Relaxed point defects in Ca4Te3S (P-43m)

Each is one defect in a periodic cell, named by the atoms that it adds and removes. Nearby atoms may have rearranged, and its site needn't be the most stable one. Unless it was free, the lattice is the bulk crystal's, which may come from another functional.

One S vacancy (Ca24S5Te18, charge -1, atomic moments summing to 0.2 μB), loosely relaxed in r2SCAN+rVV10:
47
Lattice="-6.8353 -6.8353 6.8353 -6.8353 6.8353 6.8353 -6.8353 0 -13.6706" pbc="T T T"
Ca -8.393 1.538 -8.503
S -6.819 -0.001 -6.852
Te -10.255 3.285 -6.897
Te -10.239 -3.329 -6.784
Ca -11.986 -5.466 -5.441
Ca -5.277 1.644 -5.277
Ca -8.406 -1.532 -5.214
Ca -12.123 1.6 -5.226
Te -13.579 -3.54 -3.538
Te -3.419 0.049 -3.475
Te -6.795 -3.364 -3.38
Te -10.274 0.026 -3.386
Te -13.786 3.438 -3.444
Ca -12.145 -1.615 -1.627
Ca -5.151 -1.548 -1.556
Ca -15.397 1.555 -1.558
Ca -8.383 1.609 -1.599
Ca -12.11 5.194 -1.598
Ca -18.834 -1.409 -1.395
Te -10.246 -3.355 0.006
S -13.691 0.011 -0.028
S -6.79 0.024 0.016
Te -10.242 3.399 0.014
Ca -1.545 -1.47 1.431
Ca -15.463 -1.488 1.477
Ca -8.365 -1.586 1.616
Ca -12.117 1.588 1.584
Ca -5.204 1.635 1.61
Ca -8.396 5.222 1.616
Te -13.761 -3.329 3.328
Te -3.426 -0.063 3.385
Te -10.224 0.036 3.409
Te -6.884 -3.49 3.5
Te -17.092 0.034 3.547
Te -6.726 3.507 3.505
Ca -12.112 -1.561 5.198
Ca -5.252 -1.604 5.25
Ca -8.382 1.629 5.241
Ca -15.232 1.635 5.286
Ca -8.402 -5.419 5.394
Te -10.265 -3.399 6.76
S -13.672 -0.002 6.849
S -6.836 -0.003 6.826
Te -10.251 3.378 6.876
Ca -8.386 -1.654 8.388
Ca -12.098 1.572 8.463
Te -10.23 -0.065 10.163

One Te vacancy (Ca24S6Te17, charge +2), relaxed in r2SCAN+rVV10:
47
Lattice="-6.8353 -6.8353 6.8353 -6.8353 6.8353 6.8353 -6.8353 0 -13.6706" pbc="T T T"
Te -10.094 0.061 -10.342
Ca -8.63 1.228 -8.014
Te -10.125 3.569 -6.896
Te -10.383 -3.275 -6.773
S -6.808 -0.15 -6.64
Ca -11.872 -5.612 -5.645
Ca -12.062 1.775 -5.338
Ca -5.269 1.567 -5.123
Ca -8.417 -1.718 -5.049
Te -10.334 0.052 -3.533
Te -3.416 -0.119 -3.42
Te -13.679 3.445 -3.425
Te -17.001 0.054 -3.314
Te -6.838 3.412 -3.315
Te -6.905 -3.41 -3.098
Ca -8.357 1.462 -1.615
Ca -15.278 1.772 -1.499
Ca -12.111 5.149 -1.503
Ca -5.093 -1.7 -1.431
Ca -11.849 -0.92 -1.143
Te -10.504 -3.357 -0.05
Te -10.371 3.118 -0.058
S -6.761 -0.073 -0.002
S -13.825 0.223 0.243
Ca -5.107 1.565 1.431
Ca -8.583 5.131 1.422
Ca -8.443 -1.642 1.502
Ca -15.259 -1.537 1.776
Ca -12.158 1.671 1.901
Te -6.763 3.431 3.086
Te -6.827 -3.418 3.319
Te -10.253 -0.132 3.422
Te -17.238 0.052 3.511
Ca -8.34 1.676 4.932
Ca -5.249 5.122 5.039
Ca -8.394 -5.27 5.12
Ca -5.237 -1.533 5.061
Ca -12.06 -1.646 5.343
Ca -15.395 1.568 5.404
S -6.679 0.228 6.588
S -6.855 6.69 6.636
S -13.746 -0.072 6.839
Te -9.995 -3.367 6.887
Te -10.138 3.128 6.881
Ca -8.646 -0.931 7.974
Ca -8.402 5.157 8.326
Ca -12.146 1.468 8.446

One Te vacancy (Ca24S6Te17, charge -2), relaxed in r2SCAN+rVV10:
47
Lattice="-6.8353 -6.8353 6.8353 -6.8353 6.8353 6.8353 -6.8353 0 -13.6706" pbc="T T T"
S -6.848 -0.015 -13.632
Ca -8.447 -1.52 -12.008
Te -10.218 0.077 -10.076
Ca -8.164 1.881 -8.436
Ca -12.087 -1.694 -8.239
S -6.818 -0.007 -6.88
Te -10.4 3.334 -6.872
Te -10.102 -3.504 -6.797
S -13.71 -0.01 -6.782
Ca -8.382 -1.561 -5.26
Ca -12.345 -4.958 -5.242
Ca -14.958 -1.961 -5.232
Ca -12.11 1.516 -5.187
Te -16.968 -0.199 -3.505
Te -3.413 0.26 -3.418
Te -13.67 3.429 -3.415
Te -6.941 3.404 -3.389
Te -10.369 -0.201 -3.338
Ca -12.052 5.315 -1.662
Ca -12.385 -1.952 -1.607
Ca -5.178 -1.484 -1.617
Ca -15.233 1.514 -1.649
Ca -8.486 1.51 -1.594
Te -10.097 -3.399 -0.106
S -13.63 -0.008 -0.051
S -6.827 0.008 0.012
Te -10.236 3.464 -0.034
Ca -12.16 -5.055 1.414
Ca -15.251 -1.692 1.408
Ca -12.06 1.577 1.518
Ca -8.364 -1.624 1.592
Ca -8.487 5.349 1.615
Ca -5.295 1.561 1.702
Te -17.123 0.078 3.237
Te -6.724 -3.43 3.39
Te -10.25 -0.025 3.416
Te -13.551 3.46 3.395
Te -6.951 3.453 3.437
Ca -15.21 1.564 5.127
Ca -12.14 -1.619 5.24
Ca -8.442 1.575 5.318
Ca -5.283 5.271 5.252
Ca -8.339 -5.055 5.423
S -13.677 0.012 6.821
Te -10.412 -3.4 6.932
Te -10.264 3.468 6.864
Ca -12.015 1.516 8.425

One Te vacancy (Ca24S6Te17, charge +1, atomic moments summing to 0.2 μB), relaxed in r2SCAN+rVV10:
47
Lattice="-6.8353 -6.8353 6.8353 -6.8353 6.8353 6.8353 -6.8353 0 -13.6706" pbc="T T T"
Ca -8.756 1.09 -7.972
Te -10.137 3.533 -6.877
Te -10.373 -3.316 -6.797
S -6.795 -0.172 -6.661
Ca -11.753 -5.751 -5.694
Ca -11.983 1.617 -5.36
Ca -15.169 5.074 -5.332
Ca -5.306 1.564 -5.157
Ca -8.506 -1.65 -5.101
Te -17.013 0.025 -3.468
Te -10.321 0.027 -3.373
Te -3.417 -0.042 -3.418
Te -13.664 3.27 -3.42
Te -6.907 3.439 -3.395
Te -6.947 -3.342 -3.153
Ca -8.374 1.54 -1.573
Ca -5.148 -1.612 -1.482
Ca -15.35 1.62 -1.483
Ca -12.162 5.076 -1.508
Ca -11.836 -1.025 -1.046
S -6.797 -0.032 0.016
Te -10.315 3.219 0.035
Te -10.394 -3.392 0.052
S -13.762 0.231 0.281
Ca -5.135 1.579 1.453
Ca -8.527 5.222 1.477
Ca -8.392 -1.628 1.575
Ca -15.353 -1.459 1.732
Ca -12.146 1.729 1.908
Te -6.724 3.487 3.138
Te -3.224 0.039 3.21
Te -6.76 -3.384 3.4
Te -10.256 -0.096 3.428
Te -17.264 0.04 3.621
Ca -8.359 1.735 4.928
Ca -5.138 -1.451 5.106
Ca -8.36 -5.271 5.151
Ca -12.12 -1.636 5.271
Ca -15.36 1.588 5.382
S -6.741 0.235 6.549
S -6.87 6.66 6.651
Te -10.108 -3.398 6.781
S -13.708 -0.029 6.826
Te -10.192 3.229 6.8
Ca -8.675 -1.019 7.863
Ca -12.13 1.548 8.412
Ca -12.003 -1.653 11.919

One Te vacancy (Ca24S6Te17, charge -1, atomic moments summing to 0.2 μB), relaxed in r2SCAN+rVV10:
47
Lattice="-6.8353 -6.8353 6.8353 -6.8353 6.8353 6.8353 -6.8353 0 -13.6706" pbc="T T T"
S -6.843 0.02 -13.619
Ca -8.444 -1.529 -12.021
Te -10.204 0.098 -10.113
Ca -8.173 1.86 -8.483
Ca -12.051 -1.641 -8.3
S -6.825 0.027 -6.89
Te -10.342 3.345 -6.879
Te -10.16 -3.491 -6.79
S -13.699 -0.038 -6.782
Ca -5.288 1.722 -5.364
Ca -8.388 -1.557 -5.274
Ca -12.334 -4.977 -5.194
Ca -14.982 -1.915 -5.189
Ca -12.1 1.531 -5.208
Te -16.971 -0.187 -3.481
Te -10.366 -0.183 -3.361
Te -3.414 0.195 -3.418
Te -13.67 3.424 -3.417
Te -6.933 3.407 -3.412
Ca -12.357 -1.907 -1.651
Ca -5.196 -1.512 -1.608
Ca -15.243 1.528 -1.629
Ca -8.489 1.512 -1.602
Ca -12.059 5.308 -1.649
Te -10.153 -3.398 -0.099
S -13.642 -0.038 -0.053
S -6.834 0.006 0.012
Te -10.239 3.457 -0.035
Ca -15.291 -1.637 1.469
Ca -12.056 1.559 1.52
Ca -8.382 -1.625 1.592
Ca -8.469 5.323 1.607
Ca -5.296 1.575 1.683
Te -17.137 0.1 3.277
Te -6.733 -3.428 3.408
Te -10.251 -0.034 3.416
Te -13.567 3.452 3.376
Te -6.935 3.447 3.455
Ca -15.207 1.578 5.149
Ca -12.122 -1.623 5.24
Ca -8.446 1.557 5.312
Ca -5.279 5.276 5.269
Ca -8.374 -5.112 5.365
S -13.669 0.009 6.821
Te -10.354 -3.399 6.927
Te -10.258 3.457 6.864
Ca -12.011 1.514 8.433

One Ca vacancy (Ca23S6Te18, charge -2), relaxed in r2SCAN+rVV10:
47
Lattice="-6.8353 -6.8353 6.8353 -6.8353 6.8353 6.8353 -6.8353 0 -13.6706" pbc="T T T"
Ca -8.362 1.627 -8.517
Ca -11.998 -1.648 -8.338
S -6.81 0.015 -6.885
S -13.661 -0.023 -6.83
Te -10.252 3.355 -6.837
Te -10.239 -3.419 -6.718
Ca -5.257 1.641 -5.357
Ca -8.399 -1.575 -5.285
Ca -15.181 -1.655 -5.185
Ca -12.058 1.528 -5.229
Ca -15.233 5.216 -5.249
Te -3.462 0.061 -3.499
Te -13.563 -3.415 -3.412
Te -6.804 -3.355 -3.364
Te -10.2 0.004 -3.375
Te -13.651 3.349 -3.408
Ca -12.038 5.278 -1.66
Ca -12.131 -1.561 -1.587
Ca -5.176 -1.552 -1.579
Ca -8.396 1.622 -1.588
Ca -15.337 1.629 -1.516
Te -10.206 -3.315 0.023
S -13.704 0.02 0.039
S -6.796 0.029 -0.017
Te -10.277 3.386 0.021
Ca -15.349 -1.544 1.619
Ca -8.39 -1.509 1.608
Ca -12.149 1.603 1.615
Ca -5.185 1.59 1.557
Ca -8.448 5.242 1.587
Te -13.653 -3.41 3.382
Te -6.831 -3.358 3.42
Te -10.267 0.039 3.434
Te -3.432 -0.02 3.405
Te -6.849 3.352 3.351
Te -17.037 0.06 3.477
Ca -8.416 -5.246 5.232
Ca -12.12 -1.556 5.241
Ca -5.26 5.207 5.234
Ca -15.26 1.615 5.266
Ca -8.397 1.582 5.28
S -7.144 6.521 6.514
Te -10.259 -3.366 6.8
S -13.674 0.002 6.876
Te -10.29 3.363 6.853
Ca -12.104 1.576 8.477
Te -10.243 -0.02 10.242

One interstitial S atom (Ca24S7Te18, charge -1, atomic moments summing to 0.6 μB), relaxed in r2SCAN+rVV10:
49
Lattice="-6.8353 -6.8353 6.8353 -6.8353 6.8353 6.8353 -6.8353 0 -13.6706" pbc="T T T"
Ca -8.494 -1.6 -12.002
Te -10.286 0.05 -10.174
Ca -12.046 -1.631 -8.382
Ca -8.402 1.666 -8.416
Te -10.23 -3.493 -6.814
S -13.565 0.019 -6.822
S -6.897 0.02 -6.807
Te -10.235 3.492 -6.818
Ca -15.133 -1.709 -5.363
Ca -5.294 1.694 -5.327
Ca -12.016 -5.532 -5.202
Ca -8.416 -1.63 -5.247
Ca -12.063 1.666 -5.209
Te -3.502 0.042 -3.527
Te -10.172 0.051 -3.455
Te -13.547 -3.464 -3.442
Te -13.752 3.37 -3.342
Ca -11.964 -1.599 -1.625
Ca -5.288 -1.511 -1.637
Ca -18.806 -1.267 -1.561
Ca -15.284 1.3 -1.588
Ca -8.334 1.661 -1.64
Ca -12.163 5.126 -1.429
S -13.404 -0.01 0.003
S -0.223 -0.007 0.039
S -17.068 0.07 0.022
S -6.808 0.071 0.02
Te -10.152 3.378 0.05
Te -10.151 -3.311 0.091
Ca -15.329 -1.273 1.599
Ca -11.936 1.54 1.64
Ca -8.384 5.279 1.611
Ca -8.33 -1.51 1.675
Ca -5.284 1.661 1.68
Te -13.686 -3.277 3.34
Te -13.628 3.379 3.394
Te -6.824 -3.459 3.476
Te -6.771 3.562 3.528
Te -10.117 0.043 3.569
Te -17.122 -0.034 3.833
Ca -8.519 -5.292 5.232
Ca -12.073 -1.557 5.258
Ca -15.215 1.655 5.342
Ca -8.322 1.696 5.362
Te -10.305 -3.457 6.821
Te -10.3 3.525 6.78
S -13.646 0.018 6.852
Ca -12.075 1.656 8.358
Te -10.175 -0.032 9.878

One interstitial Te atom (Ca24S6Te19, charge -2), relaxed in r2SCAN+rVV10:
49
Lattice="-6.8353 -6.8353 6.8353 -6.8353 6.8353 6.8353 -6.8353 0 -13.6706" pbc="T T T"
Ca -8.417 1.48 -8.325
Te -10.72 -3.121 -7.197
Te -10.25 3.409 -6.81
S -7.016 -0.181 -6.636
Ca -11.73 -5.299 -5.181
Ca -8.535 -2.02 -5.155
Ca -15.196 -1.55 -5.232
Ca -5.287 1.437 -5.23
Ca -12.107 1.559 -5.238
Ca -15.01 5.327 -5.097
Te -13.744 -3.636 -3.531
Te -10.243 -0.098 -3.485
Te -6.869 3.403 -3.496
Te -3.186 0.184 -3.379
Te -13.817 3.172 -3.31
Te -6.431 -3.122 -3.036
Ca -12.008 -1.878 -1.767
Ca -8.505 1.604 -1.66
Ca -18.869 -1.602 -1.62
Ca -4.939 -1.261 -1.341
Ca -15.414 1.476 -1.325
Ca -12.379 4.858 -1.239
S -13.516 -0.341 -0.244
Te -10.238 -3.676 -0.081
S -20.305 0.009 0.045
S -6.847 0.183 0.018
Te -10.28 3.211 0.214
Ca -8.54 -1.567 1.326
Ca -8.474 5.34 1.436
Ca -5.236 1.778 1.533
Ca -15.322 -1.415 1.613
Ca -12.384 1.472 1.625
Te -15.449 1.69 1.754
Te -6.898 -3.334 3.138
Te -10.259 -0.017 3.331
Te -3.394 0.143 3.28
Te -6.893 3.533 3.345
Te -17.452 -0.491 3.801
Ca -5.536 -1.278 4.92
Ca -15.259 1.517 4.875
Ca -12.058 -1.632 5.143
Ca -8.547 1.722 5.156
Ca -8.103 -5.135 5.29
Te -10.137 -3.367 6.746
S -13.656 -0.007 6.651
S -6.976 0.161 6.77
Te -10.065 3.554 6.998
Ca -12.093 1.631 8.232
Te -10.314 0.044 10.176

One interstitial Te atom (Ca24S6Te19, charge -1, atomic moments summing to 0.6 μB), relaxed in r2SCAN+rVV10:
49
Lattice="-6.8353 -6.8353 6.8353 -6.8353 6.8353 6.8353 -6.8353 0 -13.6706" pbc="T T T"
Ca -8.443 1.498 -8.354
Te -10.56 -3.134 -7.193
Te -10.279 3.398 -6.83
S -6.996 -0.121 -6.662
Ca -11.858 -5.265 -5.276
Ca -8.53 -1.911 -5.159
Ca -15.209 -1.563 -5.229
Ca -5.272 1.475 -5.222
Ca -12.136 1.581 -5.23
Ca -15.083 5.299 -5.145
Te -13.718 -3.611 -3.51
Te -10.255 -0.055 -3.487
Te -6.848 3.396 -3.461
Te -3.224 0.141 -3.402
Te -13.792 3.247 -3.289
Te -6.451 -3.126 -3.177
Ca -11.986 -1.837 -1.766
Ca -8.509 1.608 -1.639
Ca -4.99 -1.294 -1.387
Ca -15.386 1.476 -1.346
Ca -12.351 4.985 -1.287
S -13.493 -0.261 -0.248
Te -10.23 -3.642 -0.081
S -20.365 0.003 0.016
S -6.866 0.145 0.006
Te -10.323 3.273 0.155
Ca -8.523 -1.571 1.387
Ca -15.211 -1.553 1.502
Ca -5.254 1.745 1.527
Ca -8.46 5.306 1.465
Ca -12.365 1.485 1.619
Te -15.628 1.534 1.94
Te -6.879 -3.335 3.211
Te -10.289 -0.002 3.323
Te -3.399 0.128 3.275
Te -6.901 3.489 3.358
Te -17.292 -0.513 3.66
Ca -5.474 -1.302 4.972
Ca -15.164 1.564 5.011
Ca -12.048 -1.62 5.17
Ca -8.542 1.679 5.171
Ca -5.231 5.221 5.204
Ca -8.192 -5.156 5.265
S -13.633 -0.005 6.715
Te -10.157 -3.374 6.766
S -6.956 0.127 6.789
Te -10.13 3.518 6.957
Ca -12.075 1.612 8.323
Te -10.277 0.023 10.226

One interstitial Ca atom (Ca25S6Te18, charge +1, atomic moments summing to 0.2 μB), relaxed in r2SCAN+rVV10:
49
Lattice="-6.8353 -6.8353 6.8353 -6.8353 6.8353 6.8353 -6.8353 0 -13.6706" pbc="T T T"
Te -10.204 -0.083 -10.208
Ca -8.377 1.685 -8.559
Ca -12.06 5.063 -8.433
S -6.673 0.204 -7.038
Te -10.16 3.374 -6.728
Te -10.3 -3.332 -6.594
Ca -12.365 -5.453 -5.446
Ca -8.192 -1.26 -5.43
Ca -15.184 -1.523 -5.176
Ca -12.094 1.528 -5.226
Te -3.472 -0.047 -3.588
Ca -10.249 -3.359 -3.416
Te -13.422 -3.334 -3.424
Te -7.076 -3.334 -3.405
Te -10.258 -0.164 -3.416
Te -13.655 3.417 -3.437
Te -6.849 3.418 -3.396
Te -17.02 -0.048 -3.25
Ca -5.318 -1.514 -1.664
Ca -12.041 5.327 -1.726
Ca -8.407 1.524 -1.612
Ca -15.299 1.732 -1.517
Ca -12.305 -1.265 -1.395
Te -10.202 -3.337 -0.238
Te -10.344 3.366 -0.1
S -6.814 0.019 0.016
S -13.829 0.208 0.199
Ca -12.044 -5.108 1.52
Ca -8.379 -1.585 1.566
Ca -5.162 1.523 1.599
Ca -8.44 5.061 1.597
Ca -15.291 -1.5 1.732
Ca -12.127 1.679 1.732
Te -6.828 -3.444 3.416
Te -10.293 -0.082 3.379
Te -17.092 0.305 3.418
Te -6.832 3.266 3.418
Ca -8.491 -5.336 5.113
Ca -8.5 1.523 5.237
Ca -11.992 -1.713 5.301
Ca -5.287 -1.585 5.271
Ca -14.971 1.376 5.442
S -6.981 6.631 6.647
Te -10.416 3.361 6.741
S -6.852 0.018 6.823
Te -10.084 -3.477 6.921
S -13.52 -0.205 7.025
Ca -8.512 5.12 8.366
Ca -12.004 1.497 8.551

S in place of one Ca atom (Ca23S7Te18, charge -2), relaxed in r2SCAN+rVV10:
48
Lattice="-6.8353 -6.8353 6.8353 -6.8353 6.8353 6.8353 -6.8353 0 -13.6706" pbc="T T T"
Ca -8.375 -1.583 -12.005
Te -10.237 -0.006 -10.197
Ca -8.315 1.696 -8.53
Ca -12.094 5.289 -8.298
Ca -11.949 -1.636 -8.236
S -6.79 0.065 -6.898
S -13.63 0.014 -6.776
Te -10.211 3.409 -6.817
Te -10.219 -3.427 -6.594
S -13.437 -6.547 -6.499
Ca -8.321 -1.548 -5.254
Ca -12.002 1.564 -5.204
Ca -15.134 -1.609 -5.107
Te -3.472 0.215 -3.531
Te -13.436 -3.413 -3.437
Te -10.116 0.064 -3.369
Te -13.617 3.379 -3.384
Te -6.715 -3.314 -3.319
Te -17.054 -0.023 -3.309
Ca -11.988 5.329 -1.651
Ca -12.064 -1.504 -1.596
Ca -8.302 1.665 -1.564
Ca -5.035 -1.518 -1.549
Ca -15.305 1.686 -1.458
Te -10.117 -3.207 0.04
S -6.695 0.054 -0.003
Te -10.244 3.407 0.021
S -13.656 0.052 0.051
Ca -12.084 -5.072 1.42
Ca -5.113 1.62 1.59
Ca -8.283 -1.454 1.666
Ca -15.353 -1.446 1.65
Ca -12.092 1.619 1.651
Ca -8.462 5.26 1.661
Te -13.626 -3.315 3.384
Te -6.771 3.374 3.375
Te -6.779 -3.337 3.515
Te -10.199 0.073 3.481
Te -17.058 0.2 3.476
Ca -8.367 -5.19 5.322
Ca -12.075 -1.511 5.28
Ca -15.211 1.664 5.301
Ca -8.359 1.651 5.344
S -7.839 5.904 5.934
Te -10.197 -3.308 6.857
S -13.678 -0.001 6.924
Te -10.326 3.305 6.99
Ca -12.127 1.52 8.589

S in place of one Ca atom (Ca23S7Te18, charge -1, atomic moments summing to 0.5 μB), relaxed in r2SCAN+rVV10:
48
Lattice="-6.8353 -6.8353 6.8353 -6.8353 6.8353 6.8353 -6.8353 0 -13.6706" pbc="T T T"
Te -10.236 -0.059 -10.14
Ca -8.335 1.68 -8.513
Ca -12.086 5.27 -8.33
Ca -12.007 -1.657 -8.223
S -6.809 0.083 -6.868
S -13.623 0.037 -6.77
Te -10.2 3.417 -6.812
S -13.421 -6.568 -6.512
Te -10.248 -3.49 -6.521
Ca -15.13 -1.617 -5.154
Ca -8.315 -1.532 -5.211
Ca -12.014 1.6 -5.189
Ca -15.221 5.244 -5.178
Te -13.398 -3.45 -3.453
Te -3.503 0.204 -3.512
Te -10.111 0.095 -3.367
Te -6.719 -3.345 -3.347
Te -17.01 -0.045 -3.314
Te -13.623 3.412 -3.346
Ca -12.03 5.393 -1.653
Ca -12.015 -1.497 -1.591
Ca -5.057 -1.541 -1.546
Ca -15.287 1.662 -1.471
Ca -8.29 1.682 -1.535
Te -10.141 -3.251 0.047
S -6.705 0.037 0.003
S -13.62 0.069 0.029
Te -10.245 3.491 -0.034
Ca -12.127 -5.049 1.493
Ca -15.331 -1.423 1.579
Ca -12.033 1.646 1.615
Ca -5.104 1.571 1.608
Ca -8.283 -1.486 1.662
Ca -8.458 5.268 1.692
Te -13.689 -3.236 3.408
Te -17.107 0.302 3.373
Te -6.751 3.361 3.359
Te -6.77 -3.374 3.508
Te -10.184 0.075 3.461
Ca -8.379 -5.208 5.314
Ca -12.045 -1.501 5.292
Ca -15.188 1.683 5.317
Ca -8.361 1.665 5.327
S -7.826 5.887 5.924
Te -10.202 -3.338 6.868
S -13.692 -0.01 6.913
Te -10.325 3.302 6.994
Ca -12.112 1.49 8.579

Te in place of one Ca atom (Ca23S6Te19, charge -2), relaxed in r2SCAN+rVV10:
48
Lattice="-6.8353 -6.8353 6.8353 -6.8353 6.8353 6.8353 -6.8353 0 -13.6706" pbc="T T T"
Ca -8.395 -1.429 -12.001
Ca -8.363 1.403 -8.66
Ca -11.87 5.055 -8.547
Ca -12.054 -1.795 -8.22
S -6.707 0.008 -6.955
Te -10.111 3.217 -6.886
S -13.696 -0.074 -6.804
Te -10.058 -3.41 -6.708
Te -13.599 -5.505 -5.48
Ca -5.214 1.632 -5.35
Ca -8.292 -1.514 -5.29
Ca -12.065 1.528 -5.279
Te -16.939 -0.03 -3.459
Te -13.579 3.438 -3.479
Te -6.85 3.384 -3.511
Te -6.731 -3.3 -3.361
Te -10.172 0.041 -3.423
Te -3.453 0.141 -3.383
Te -13.652 -3.321 -3.308
Ca -11.91 5.306 -1.73
Ca -12.005 -1.519 -1.59
Ca -8.387 1.629 -1.572
Ca -15.213 1.673 -1.585
Ca -5.159 -1.525 -1.511
S -13.626 0.029 -0.024
S -6.849 0.009 0.024
Te -10.219 3.443 0.047
Te -10.183 -3.267 0.078
Ca -15.281 -1.566 1.519
Ca -12.125 1.643 1.595
Ca -5.29 1.614 1.589
Ca -8.369 -1.51 1.731
Ca -8.454 5.339 1.672
Te -6.918 3.373 3.413
Te -6.89 -3.457 3.518
Te -3.682 -0.107 3.46
Te -16.797 0.058 3.496
Te -10.298 0.083 3.473
Ca -12.315 -1.457 5.166
Ca -15.188 1.729 5.319
Ca -8.436 1.596 5.362
Ca -8.453 -5.208 5.476
S -7.107 6.262 6.287
Te -10.524 -3.3 6.735
S -13.682 0.098 6.957
Te -10.253 3.441 6.965
Ca -8.428 -1.782 8.347
Ca -12.052 1.602 8.556

Te in place of one Ca atom (Ca23S6Te19, charge -1, atomic moments summing to 0.5 μB), relaxed in r2SCAN+rVV10:
48
Lattice="-6.8353 -6.8353 6.8353 -6.8353 6.8353 6.8353 -6.8353 0 -13.6706" pbc="T T T"
Te -10.224 -0.064 -10.208
Ca -8.337 1.521 -8.435
Ca -12.033 -1.681 -8.34
S -6.818 -0.1 -6.838
S -13.637 -0.021 -6.848
Te -10.19 3.331 -6.824
Te -10.393 -3.602 -6.644
Te -13.31 -5.082 -5.556
Ca -8.455 -1.678 -5.272
Ca -5.256 1.546 -5.287
Ca -12.095 1.574 -5.221
Ca -15.095 5.337 -5.231
Te -6.799 -3.363 -3.36
Te -10.179 0.027 -3.433
Te -3.385 0.092 -3.403
Te -13.675 3.39 -3.351
Te -13.699 -3.218 -3.258
Ca -18.734 -1.71 -1.749
Ca -5.153 -1.559 -1.566
Ca -8.352 1.606 -1.589
Ca -11.968 5.243 -1.619
Ca -11.995 -1.453 -1.511
Ca -15.335 1.578 -1.536
S -13.681 0.045 0.04
S -6.815 -0.024 -0.004
Te -10.263 -3.37 0.053
Te -10.2 3.378 0.05
Ca -15.326 -1.526 1.631
Ca -8.433 -1.538 1.609
Ca -5.24 1.505 1.625
Ca -12.101 1.62 1.632
Ca -8.413 5.28 1.633
Te -13.667 -3.428 3.345
Te -6.808 -3.36 3.386
Te -6.851 3.345 3.392
Te -10.269 0.027 3.468
Te -17.042 0.069 3.477
Ca -12.216 -1.531 5.211
Ca -8.405 -5.096 5.312
Ca -15.274 1.625 5.278
Ca -8.418 1.597 5.305
S -6.974 6.537 6.359
Te -10.463 -3.395 6.801
S -13.681 0.054 6.891
Te -10.178 3.476 6.922
Ca -8.386 -1.732 8.278
Ca -12.047 1.614 8.434
Te -10.134 -0.024 10.124

Ca in place of one S atom (Ca25S5Te18, charge -2, atomic moments summing to 0.5 μB), relaxed in r2SCAN+rVV10:
48
Lattice="-6.8353 -6.8353 6.8353 -6.8353 6.8353 6.8353 -6.8353 0 -13.6706" pbc="T T T"
Te -10.158 -0.012 -10.218
Ca -8.354 1.622 -8.455
Ca -11.992 -1.517 -8.368
Te -10.142 3.468 -6.897
S -6.836 0.059 -6.812
Te -10.297 -3.388 -6.726
S -13.551 -0.057 -6.703
Ca -12.081 -5.519 -5.398
Ca -8.5 -1.451 -5.251
Ca -5.288 1.659 -5.265
Ca -12.19 1.877 -5.316
Ca -15.098 -1.733 -5.232
Ca -15.206 5.123 -5.183
Te -6.919 -3.357 -3.487
Te -3.615 -0.079 -3.468
Te -16.848 -0.038 -3.513
Te -10.348 0.185 -3.475
Te -13.439 -3.524 -3.429
Te -13.685 3.408 -3.132
Ca -12.046 -1.522 -1.611
Ca -8.475 1.696 -1.624
Ca -5.459 -1.571 -1.506
Ca -12.026 5.301 -1.468
Ca -15.346 1.512 -1.413
S -6.949 0.103 -0.016
Te -10.218 -3.332 0.052
S -13.586 0.01 0.057
Te -10.131 3.534 0.129
Ca -5.078 1.451 1.465
Ca -15.28 -1.496 1.592
Ca -12.058 1.681 1.584
Ca -8.207 5.428 1.632
Ca -8.478 -1.402 1.654
Te -6.793 3.194 3.349
Te -13.645 -3.331 3.429
Te -6.829 -3.18 3.419
Te -17.06 0.028 3.519
Te -10.293 0.147 3.496
Ca -8.294 -5.302 5.097
Ca -8.606 4.98 5.083
Ca -12.016 -1.558 5.282
Ca -15.233 1.657 5.268
Ca -8.324 1.451 5.441
Te -10.143 -3.429 6.757
S -13.598 0.082 6.757
Te -10.465 3.265 6.859
Ca -12.242 1.423 8.724
Ca -12.023 -1.46 12.024

Ca in place of one S atom (Ca25S5Te18, charge -4), relaxed in r2SCAN+rVV10:
48
Lattice="-6.8353 -6.8353 6.8353 -6.8353 6.8353 6.8353 -6.8353 0 -13.6706" pbc="T T T"
Te -10.192 -0.076 -10.267
Ca -8.281 1.513 -8.572
Ca -12.014 -1.53 -8.356
Ca -12.01 5.141 -8.262
S -6.839 0 -6.853
Te -9.926 3.339 -6.869
Te -10.303 -3.367 -6.671
S -13.554 -0.045 -6.713
Ca -12.165 -5.501 -5.431
Ca -12.276 2.022 -5.403
Ca -5.275 1.543 -5.271
Ca -15.173 -1.577 -5.192
Ca -8.459 -1.42 -5.182
Ca -15.123 5.052 -5.199
Te -10.457 0.205 -3.565
Te -13.494 -3.458 -3.5
Te -6.904 -3.417 -3.464
Te -3.468 -0.04 -3.462
Te -17.006 -0.066 -3.348
Te -13.704 3.38 -3.038
Ca -8.45 1.549 -1.711
Ca -12.062 -1.492 -1.631
Ca -5.438 -1.489 -1.594
Ca -15.378 1.509 -1.357
Ca -11.965 5.288 -1.445
Te -10.281 -3.325 0.04
S -6.926 0.076 0.005
Te -10.16 3.354 0.047
S -13.612 -0.011 0.06
Ca -5.075 1.474 1.439
Ca -8.348 5.378 1.449
Ca -8.491 -1.428 1.626
Ca -12.038 1.561 1.635
Ca -15.204 -1.537 1.651
Te -6.776 3.346 3.228
Te -17.109 0.008 3.423
Te -13.572 -3.372 3.466
Te -6.869 -3.228 3.45
Te -10.128 0.207 3.559
Ca -8.522 5.039 5.135
Ca -12.031 -1.425 5.226
Ca -8.382 -5.208 5.255
Ca -15.31 1.61 5.279
Ca -8.189 1.652 5.489
Te -10.216 -3.275 6.807
S -13.609 0.127 6.788
Te -10.496 3.347 6.832
Ca -12.191 1.489 8.671
